Relaxed structures from a DFT study of Rh(hfac) adsorbed on Rh(211)

They can include metastable forms and reference structures, such as a clean host or a free molecule. Learned potentials proposed many of the starting structures, and made any amorphous part.

A slab (C5F6HO2Rh121), relaxed in rev-vdW-DF2 with the first 60 atoms held:
135
Lattice="13.4753 0 0 -2.6951 13.2031 0 0 0 25" pbc="T T F"
Rh 6.738 0 6
Rh -0.27 1.32 6
Rh 6.199 2.641 6
Rh -0.808 3.961 6
Rh 5.66 5.281 6
Rh -1.347 6.601 6
Rh 5.121 7.922 6
Rh -1.887 9.242 6
Rh 4.582 10.562 6
Rh -2.426 11.883 6
Rh 2.156 0.44 6.778
Rh 8.624 1.76 6.778
Rh 1.617 3.081 6.778
Rh 8.085 4.401 6.778
Rh 1.078 5.721 6.778
Rh 7.546 7.042 6.778
Rh 0.539 8.362 6.778
Rh 7.007 9.682 6.778
Rh 0 11.002 6.778
Rh 6.468 12.323 6.778
Rh 11.05 0.88 7.556
Rh 4.043 2.2 7.556
Rh 10.511 3.521 7.556
Rh 3.504 4.841 7.556
Rh 9.972 6.161 7.556
Rh 2.965 7.482 7.556
Rh 9.433 8.802 7.556
Rh 2.426 10.122 7.556
Rh 8.894 11.443 7.556
Rh 1.887 12.763 7.556
Rh 0 0 8.334
Rh 6.468 1.32 8.334
Rh -0.539 2.641 8.334
Rh 5.929 3.961 8.334
Rh -1.078 5.281 8.334
Rh 5.39 6.601 8.334
Rh -1.617 7.922 8.334
Rh 4.851 9.242 8.334
Rh -2.156 10.562 8.334
Rh 4.312 11.883 8.334
Rh 8.894 0.44 9.112
Rh 1.887 1.76 9.112
Rh 8.355 3.081 9.112
Rh 1.347 4.401 9.112
Rh 7.816 5.721 9.112
Rh 0.808 7.042 9.112
Rh 7.277 8.362 9.112
Rh 0.27 9.682 9.112
Rh 6.738 11.002 9.112
Rh -0.269 12.323 9.112
Rh 4.312 0.88 9.89
Rh 10.78 2.2 9.89
Rh 3.773 3.521 9.89
Rh 10.241 4.841 9.89
Rh 3.234 6.161 9.89
Rh 9.702 7.482 9.89
Rh 2.695 8.802 9.89
Rh 9.163 10.122 9.89
Rh 2.156 11.443 9.89
Rh 8.624 12.763 9.89
Rh 6.173 2.639 10.645
Rh 12.661 3.959 10.645
Rh 5.629 5.288 10.638
Rh 13.186 1.318 10.654
Rh 12.11 6.596 10.653
Rh 5.097 7.918 10.651
Rh 11.57 9.238 10.652
Rh 4.561 10.557 10.65
Rh 11.031 11.879 10.655
Rh 4.019 13.2 10.662
Rh 2.128 0.436 11.4
Rh 8.596 1.759 11.396
Rh 1.594 3.067 11.4
Rh 8.049 4.394 11.4
Rh 1.056 5.706 11.398
Rh 7.515 7.032 11.398
Rh 0.509 8.354 11.393
Rh 6.973 9.675 11.393
Rh -0.034 11.001 11.401
Rh 6.436 12.319 11.396
Rh 11.052 0.882 12.179
Rh 4.037 2.175 12.206
Rh 10.505 3.518 12.177
Rh 3.505 4.807 12.214
Rh 9.969 6.158 12.178
Rh 2.963 7.476 12.178
Rh 9.43 8.802 12.176
Rh 2.42 10.131 12.185
Rh 8.893 11.445 12.177
Rh 1.88 12.765 12.185
Rh 0.007 0.003 13.039
Rh 6.489 1.305 13.005
Rh -0.543 2.655 13.037
Rh 5.943 3.991 12.995
Rh 12.378 5.286 13.032
Rh 5.395 6.606 13.025
Rh 11.856 7.924 13.035
Rh 4.852 9.245 13.034
Rh 11.312 10.557 13.034
Rh 4.32 11.885 13.026
Rh 8.899 0.428 13.703
Rh 1.856 1.763 13.689
Rh 1.343 4.397 13.694
Rh 7.81 5.731 13.712
Rh 0.791 7.032 13.689
Rh 7.263 8.364 13.695
Rh 0.252 9.675 13.691
Rh 6.729 10.995 13.694
Rh -0.277 12.321 13.697
Rh 8.32 3.069 13.755
Rh 10.718 2.189 14.414
Rh 10.173 4.822 14.415
Rh 3.169 6.169 14.416
Rh 9.65 7.477 14.414
Rh 2.631 8.777 14.408
Rh 9.107 10.11 14.415
Rh 2.116 11.399 14.414
Rh 8.579 12.746 14.415
Rh 3.787 3.582 14.488
Rh 4.261 0.826 14.557
Rh 6.166 2.713 15.177
O 6.906 1.286 16.5
C 3.874 1.572 16.484
O 4.383 2.834 16.45
C 4.681 0.373 16.684
F 1.644 2.457 16.673
C 6.103 0.367 16.824
F 1.903 0.313 17.011
F 5.281 12.097 16.997
H 1.458 12.709 17.084
C 2.494 1.523 17.153
F 3.311 11.232 17.389
C 4.067 12.355 17.509
F 2.631 1.754 18.483
F 4.212 12.606 18.832

A slab (C5F6HO2Rh121), relaxed in rev-vdW-DF2 with the first 60 atoms held:
135
Lattice="13.4753 0 0 -2.6951 13.2031 0 0 0 25" pbc="T T F"
Rh 6.738 0 6
Rh -0.27 1.32 6
Rh 6.199 2.641 6
Rh -0.808 3.961 6
Rh 5.66 5.281 6
Rh -1.347 6.601 6
Rh 5.121 7.922 6
Rh -1.887 9.242 6
Rh 4.582 10.562 6
Rh -2.426 11.883 6
Rh 2.156 0.44 6.778
Rh 8.624 1.76 6.778
Rh 1.617 3.081 6.778
Rh 8.085 4.401 6.778
Rh 1.078 5.721 6.778
Rh 7.546 7.042 6.778
Rh 0.539 8.362 6.778
Rh 7.007 9.682 6.778
Rh 0 11.002 6.778
Rh 6.468 12.323 6.778
Rh 11.05 0.88 7.556
Rh 4.043 2.2 7.556
Rh 10.511 3.521 7.556
Rh 3.504 4.841 7.556
Rh 9.972 6.161 7.556
Rh 2.965 7.482 7.556
Rh 9.433 8.802 7.556
Rh 2.426 10.122 7.556
Rh 8.894 11.443 7.556
Rh 1.887 12.763 7.556
Rh 0 0 8.334
Rh 6.468 1.32 8.334
Rh -0.539 2.641 8.334
Rh 5.929 3.961 8.334
Rh -1.078 5.281 8.334
Rh 5.39 6.601 8.334
Rh -1.617 7.922 8.334
Rh 4.851 9.242 8.334
Rh -2.156 10.562 8.334
Rh 4.312 11.883 8.334
Rh 8.894 0.44 9.112
Rh 1.887 1.76 9.112
Rh 8.355 3.081 9.112
Rh 1.347 4.401 9.112
Rh 7.816 5.721 9.112
Rh 0.808 7.042 9.112
Rh 7.277 8.362 9.112
Rh 0.27 9.682 9.112
Rh 6.738 11.002 9.112
Rh -0.269 12.323 9.112
Rh 4.312 0.88 9.89
Rh 10.78 2.2 9.89
Rh 3.773 3.521 9.89
Rh 10.241 4.841 9.89
Rh 3.234 6.161 9.89
Rh 9.702 7.482 9.89
Rh 2.695 8.802 9.89
Rh 9.163 10.122 9.89
Rh 2.156 11.443 9.89
Rh 8.624 12.763 9.89
Rh 12.113 6.596 10.649
Rh 11.028 11.879 10.649
Rh 6.722 0.002 10.656
Rh 13.185 1.317 10.653
Rh 6.178 2.638 10.662
Rh 12.653 3.957 10.651
Rh 5.641 5.276 10.652
Rh 5.105 7.913 10.66
Rh 11.561 9.24 10.655
Rh 4.563 10.561 10.652
Rh 2.12 0.435 11.397
Rh 8.59 1.771 11.426
Rh 1.587 3.075 11.393
Rh 8.057 4.383 11.418
Rh 1.056 5.719 11.391
Rh 7.516 7.017 11.428
Rh 0.5 8.355 11.398
Rh 6.986 9.67 11.4
Rh -0.033 10.997 11.395
Rh 6.435 12.324 11.397
Rh 11.044 0.891 12.178
Rh 4.033 2.195 12.179
Rh 10.503 3.516 12.175
Rh 3.495 4.84 12.169
Rh 9.951 6.148 12.177
Rh 2.955 7.481 12.183
Rh 9.441 8.77 12.215
Rh 2.422 10.125 12.18
Rh 8.893 11.43 12.178
Rh 1.887 12.761 12.181
Rh 6.474 1.326 13.03
Rh -0.528 2.65 13.035
Rh 5.943 3.921 13.013
Rh -1.049 5.294 13.01
Rh 5.373 6.656 13.018
Rh 11.832 7.922 13.024
Rh 4.853 9.257 13.031
Rh -2.156 10.565 13.034
Rh 4.312 11.886 13.038
Rh 10.769 13.194 13.026
Rh 8.882 0.442 13.7
Rh 1.875 1.762 13.694
Rh 1.334 4.406 13.692
Rh 0.778 7.053 13.689
Rh 7.279 8.383 13.707
Rh 0.254 9.677 13.695
Rh 6.72 11.01 13.695
Rh -0.285 12.326 13.694
Rh 7.795 5.72 13.767
Rh 8.354 3.098 13.904
Rh 4.249 0.866 14.418
Rh 10.778 2.135 14.413
Rh 3.719 3.505 14.432
Rh 10.321 4.824 14.419
Rh 3.204 6.165 14.44
Rh 2.628 8.784 14.418
Rh 9.111 10.134 14.419
Rh 2.094 11.427 14.414
Rh 8.573 12.739 14.409
Rh 9.678 7.456 14.505
Rh 5.459 5.22 15.146
O 7.363 5.033 15.863
C 8.155 3.918 15.956
C 9.562 4.237 16.316
O 9.562 6.731 16.393
F 6.289 2.503 16.538
C 10.158 5.55 16.465
H 10.115 3.415 16.785
F -1.2 6.62 16.76
F 8.301 1.727 16.928
C 7.548 2.854 16.888
F 12.214 4.461 17.111
C 11.5 5.612 17.214
F 7.481 3.333 18.159
F 11.28 5.831 18.534

A slab (C5F6HO2Rh121), relaxed in rev-vdW-DF2 with the first 60 atoms held:
135
Lattice="13.4753 0 0 -2.6951 13.2031 0 0 0 25" pbc="T T F"
Rh 6.738 0 6
Rh -0.27 1.32 6
Rh 6.199 2.641 6
Rh -0.808 3.961 6
Rh 5.66 5.281 6
Rh -1.347 6.601 6
Rh 5.121 7.922 6
Rh -1.887 9.242 6
Rh 4.582 10.562 6
Rh -2.426 11.883 6
Rh 2.156 0.44 6.778
Rh 8.624 1.76 6.778
Rh 1.617 3.081 6.778
Rh 8.085 4.401 6.778
Rh 1.078 5.721 6.778
Rh 7.546 7.042 6.778
Rh 0.539 8.362 6.778
Rh 7.007 9.682 6.778
Rh 0 11.002 6.778
Rh 6.468 12.323 6.778
Rh 11.05 0.88 7.556
Rh 4.043 2.2 7.556
Rh 10.511 3.521 7.556
Rh 3.504 4.841 7.556
Rh 9.972 6.161 7.556
Rh 2.965 7.482 7.556
Rh 9.433 8.802 7.556
Rh 2.426 10.122 7.556
Rh 8.894 11.443 7.556
Rh 1.887 12.763 7.556
Rh 0 0 8.334
Rh 6.468 1.32 8.334
Rh -0.539 2.641 8.334
Rh 5.929 3.961 8.334
Rh -1.078 5.281 8.334
Rh 5.39 6.601 8.334
Rh -1.617 7.922 8.334
Rh 4.851 9.242 8.334
Rh -2.156 10.562 8.334
Rh 4.312 11.883 8.334
Rh 8.894 0.44 9.112
Rh 1.887 1.76 9.112
Rh 8.355 3.081 9.112
Rh 1.347 4.401 9.112
Rh 7.816 5.721 9.112
Rh 0.808 7.042 9.112
Rh 7.277 8.362 9.112
Rh 0.27 9.682 9.112
Rh 6.738 11.002 9.112
Rh -0.269 12.323 9.112
Rh 4.312 0.88 9.89
Rh 10.78 2.2 9.89
Rh 3.773 3.521 9.89
Rh 10.241 4.841 9.89
Rh 3.234 6.161 9.89
Rh 9.702 7.482 9.89
Rh 2.695 8.802 9.89
Rh 9.163 10.122 9.89
Rh 2.156 11.443 9.89
Rh 8.624 12.763 9.89
Rh 11.565 9.226 10.641
Rh 11.027 11.875 10.65
Rh 13.18 1.315 10.662
Rh 6.178 2.635 10.651
Rh 12.643 3.958 10.651
Rh 5.641 5.278 10.651
Rh 12.107 6.595 10.651
Rh 5.103 7.92 10.654
Rh 4.563 10.562 10.655
Rh 4.033 13.2 10.651
Rh 2.129 0.435 11.391
Rh 8.595 1.748 11.4
Rh 1.587 3.072 11.396
Rh 8.053 4.394 11.389
Rh 1.044 5.714 11.393
Rh 7.515 7.044 11.396
Rh 0.505 8.357 11.395
Rh 6.982 9.688 11.406
Rh -0.03 10.995 11.393
Rh 6.449 12.316 11.397
Rh 11.043 0.871 12.203
Rh 4.039 2.199 12.179
Rh 10.506 3.513 12.186
Rh 3.499 4.842 12.175
Rh 9.967 6.166 12.176
Rh 2.963 7.485 12.176
Rh 9.427 8.824 12.197
Rh 2.426 10.123 12.179
Rh 8.887 11.451 12.204
Rh 1.873 12.758 12.182
Rh 0.001 0.026 13.007
Rh 6.447 1.326 13.032
Rh -0.533 2.644 13.024
Rh 5.925 3.964 13.034
Rh -1.077 5.285 13.034
Rh 5.378 6.597 13.029
Rh -1.613 7.928 13.026
Rh 4.856 9.245 13.036
Rh -2.136 10.542 13.01
Rh 4.312 11.891 13.045
Rh 8.87 0.446 13.685
Rh 1.883 1.77 13.706
Rh 8.325 3.088 13.687
Rh 1.333 4.404 13.694
Rh 7.791 5.719 13.686
Rh 0.798 7.038 13.693
Rh 7.274 8.358 13.686
Rh 0.272 9.673 13.706
Rh 6.715 11.001 13.705
Rh -0.302 12.313 13.737
Rh 4.247 0.864 14.417
Rh 10.712 2.233 14.415
Rh 3.719 3.516 14.414
Rh 10.169 4.84 14.403
Rh 3.177 6.151 14.414
Rh 9.651 7.44 14.41
Rh 2.65 8.787 14.415
Rh 2.097 11.433 14.415
Rh 9.177 10.068 14.486
Rh 8.572 12.827 14.589
Rh 11.006 11.883 15.155
O 8.279 10.016 16.388
C 7.46 10.955 16.62
C 7.726 12.366 16.55
C 9.064 12.928 16.683
F 5.737 9.301 16.816
H 6.89 13.019 16.803
F 12.974 1.772 16.914
O 10.163 12.216 16.913
F 10.786 1.923 16.994
F 5.115 11.394 16.957
C 6.112 10.52 17.24
C 11.866 1.122 17.308
F 6.237 10.471 18.591
F 11.89 1.034 18.654

A slab (C5F6HO2Rh121), relaxed in rev-vdW-DF2 with the first 60 atoms held:
135
Lattice="13.4753 0 0 -2.6951 13.2031 0 0 0 25" pbc="T T F"
Rh 6.738 0 6
Rh -0.27 1.32 6
Rh 6.199 2.641 6
Rh -0.808 3.961 6
Rh 5.66 5.281 6
Rh -1.347 6.601 6
Rh 5.121 7.922 6
Rh -1.887 9.242 6
Rh 4.582 10.562 6
Rh -2.426 11.883 6
Rh 2.156 0.44 6.778
Rh 8.624 1.76 6.778
Rh 1.617 3.081 6.778
Rh 8.085 4.401 6.778
Rh 1.078 5.721 6.778
Rh 7.546 7.042 6.778
Rh 0.539 8.362 6.778
Rh 7.007 9.682 6.778
Rh 0 11.002 6.778
Rh 6.468 12.323 6.778
Rh 11.05 0.88 7.556
Rh 4.043 2.2 7.556
Rh 10.511 3.521 7.556
Rh 3.504 4.841 7.556
Rh 9.972 6.161 7.556
Rh 2.965 7.482 7.556
Rh 9.433 8.802 7.556
Rh 2.426 10.122 7.556
Rh 8.894 11.443 7.556
Rh 1.887 12.763 7.556
Rh 0 0 8.334
Rh 6.468 1.32 8.334
Rh -0.539 2.641 8.334
Rh 5.929 3.961 8.334
Rh -1.078 5.281 8.334
Rh 5.39 6.601 8.334
Rh -1.617 7.922 8.334
Rh 4.851 9.242 8.334
Rh -2.156 10.562 8.334
Rh 4.312 11.883 8.334
Rh 8.894 0.44 9.112
Rh 1.887 1.76 9.112
Rh 8.355 3.081 9.112
Rh 1.347 4.401 9.112
Rh 7.816 5.721 9.112
Rh 0.808 7.042 9.112
Rh 7.277 8.362 9.112
Rh 0.27 9.682 9.112
Rh 6.738 11.002 9.112
Rh -0.269 12.323 9.112
Rh 4.312 0.88 9.89
Rh 10.78 2.2 9.89
Rh 3.773 3.521 9.89
Rh 10.241 4.841 9.89
Rh 3.234 6.161 9.89
Rh 9.702 7.482 9.89
Rh 2.695 8.802 9.89
Rh 9.163 10.122 9.89
Rh 2.156 11.443 9.89
Rh 8.624 12.763 9.89
Rh 6.178 2.637 10.65
Rh 12.658 3.959 10.649
Rh 5.634 5.287 10.645
Rh 4.021 13.189 10.645
Rh 13.185 1.318 10.654
Rh 12.11 6.596 10.654
Rh 5.096 7.919 10.652
Rh 11.572 9.24 10.653
Rh 4.558 10.556 10.652
Rh 11.031 11.879 10.655
Rh 2.128 0.435 11.396
Rh 8.592 1.756 11.396
Rh 1.591 3.073 11.397
Rh 8.053 4.393 11.396
Rh 1.055 5.708 11.4
Rh 7.515 7.031 11.396
Rh 0.511 8.356 11.393
Rh 6.973 9.675 11.392
Rh -0.029 11.005 11.4
Rh 6.434 12.319 11.396
Rh 11.048 0.881 12.18
Rh 4.036 2.2 12.162
Rh 10.5 3.518 12.181
Rh 3.511 4.82 12.216
Rh 9.969 6.161 12.18
Rh 2.964 7.469 12.192
Rh 9.43 8.802 12.175
Rh 2.419 10.136 12.192
Rh 8.89 11.443 12.175
Rh 1.884 12.787 12.216
Rh 0.003 0.003 13.038
Rh 6.475 1.312 13.024
Rh -0.54 2.649 13.038
Rh 5.931 3.977 13.023
Rh 12.388 5.284 13.033
Rh 5.399 6.605 13.022
Rh -1.614 7.925 13.038
Rh 4.851 9.246 13.034
Rh 11.313 10.561 13.036
Rh 4.319 11.89 13.021
Rh 8.894 0.43 13.707
Rh 1.859 1.756 13.688
Rh 8.347 3.08 13.742
Rh 1.33 4.398 13.698
Rh 7.81 5.732 13.708
Rh 0.789 7.039 13.69
Rh 7.264 8.364 13.693
Rh 0.25 9.679 13.69
Rh 6.726 10.998 13.693
Rh -0.285 12.322 13.698
Rh 10.73 2.189 14.415
Rh 10.187 4.832 14.416
Rh 3.18 6.179 14.427
Rh 9.651 7.479 14.413
Rh 2.628 8.789 14.411
Rh 9.108 10.112 14.413
Rh 2.114 11.406 14.427
Rh 8.577 12.745 14.413
Rh 4.241 0.856 14.512
Rh 3.699 3.515 14.513
Rh 6.32 2.671 15.2
C 3.681 2.131 16.457
C 4.645 1.029 16.616
C 4.138 3.523 16.618
O 5.94 1.222 16.666
H 2.642 1.919 16.712
O 5.405 3.851 16.67
F 3.417 5.763 17.079
F 2.163 11.888 17.078
F 1.92 4.173 17.286
F 0.165 12.766 17.288
C 3.234 4.455 17.437
C 1.485 13.02 17.437
F 4.415 0.013 18.749
F 3.525 4.365 18.751
